Relaxed point defects in BaBi3 (Pm-3m)

Each is one defect in a periodic cell, named by the atoms that it adds and removes. Nearby atoms may have rearranged, and its site needn't be the most stable one. Unless it was free, the lattice is the bulk crystal's, which may come from another functional.

One interstitial H atom (Ba2Bi6H), relaxed in r2SCAN with the lattice free:
9
Lattice="5.2993 5.1278 -0.0192 0.0452 5.0618 5.235 5.2349 -5.0619 0.0449" pbc="T T T"
Bi 2.845 -2.46 0.055
Ba 5.243 4.898 0.058
Bi 2.879 -0.08 2.422
Bi 5.245 -2.46 2.455
Bi 7.831 0.11 2.749
Bi 5.313 2.335 2.715
H 6.321 7.614 4.26
Ba 5.535 5.179 5.045
Bi 2.631 7.397 5.222
